Cubic FrRbTiCl6 from first principles

This crystal was derived from Fr2TiCl6 (Fm-3m; itself a constructed crystal) by replacing 50% of the Fr by Cs in an ordered pattern, then replacing Cs by Rb.

The DFT code relaxed the cell in r2SCAN, with the DFT code's soft PAW datasets, plane waves to 500 eV, Gaussian smearing of 0.02 eV. A copy was also relaxed with the hybrid HSE06, PBEsol and the machine-learned potential PET-MAD-S 1.6.

Computing times, on virtual CPUs of a shared Intel Xeon server
Method | k-points | One run
r2SCAN | 5×5×5 | 78 s on 1 CPU
PBEsol | 5×5×5 | 44 s on 1 CPU
r2SCAN+D3(BJ)-ATM | 5×5×5 | 42 s on 1 CPU
DD-r2SCANH | 3×3×3 | 1.7 min on 2 CPUs
HSE06 | 2×2×2 | 60 s on 1 CPU
PET-MAD-S 1.6 | n/a | under 1 s on 1 CPU
One run is the wall time to compute the 9-atom cell from scratch, at fixed geometry with those k-points, plus any analysis of its bands, orbitals and charges, which differs between methods. One run of DD-r2SCANH leaves out the run for its permittivity. Semilocal runs correct the energies, forces and stresses of HSE06 for a coarse k-mesh, and a single run's time leaves them out.

The HSE06 k-mesh is coarse, which can put its gap about 0.05 eV off.

Property | r2SCAN | HSE06 | PBEsol | PET-MAD-S 1.6
Band gap (eV) | 2.55 | 3.67 | 2.23 | n/a
Formation energy (eV/atom) | −2.121 | −1.969 | −1.893 | −2.158
Volume per atom (Å³) | 30.35 | 31.76 | 29.03 | 29.38
Mean static permittivity | 7.0 | n/a | 8.2 | n/a
Bulk modulus (GPa) | n/a | 9 | 12 | 17
Harmonic-mean electron mass (m_e) | n/a | 2.913 | 2.431 | n/a
Long-wavelength refractive index | 1.74 | n/a | 1.83 | n/a
Shear modulus (GPa) | n/a | 5 | 6 | 9

In r2SCAN the gap is nearly direct; the valence edge is mainly Cl p; the conduction edge is mainly Ti d. The hybrid DD-r2SCANH in a DFT program disagrees on the band gap, giving 5.27 eV.

At 0 K, r2SCAN finds no imaginary vibration at the zone centre.

The crystal is cubic (F-43m). Its primitive cell in POSCAR format:
FrRbTiCl6
1.0
0 5.1497 5.1497
5.1497 0 5.1497
5.1497 5.1497 0
Cl Ti Rb Fr
6 1 1 1
Direct
0.7713 0.2287 0.2287
0.2287 0.7713 0.7713
0.2287 0.7713 0.2287
0.7713 0.2287 0.7713
0.2287 0.2287 0.7713
0.7713 0.7713 0.2287
0 0 0
0.25 0.25 0.25
0.75 0.75 0.75

Ti has 6 Cl at 2.36 Å.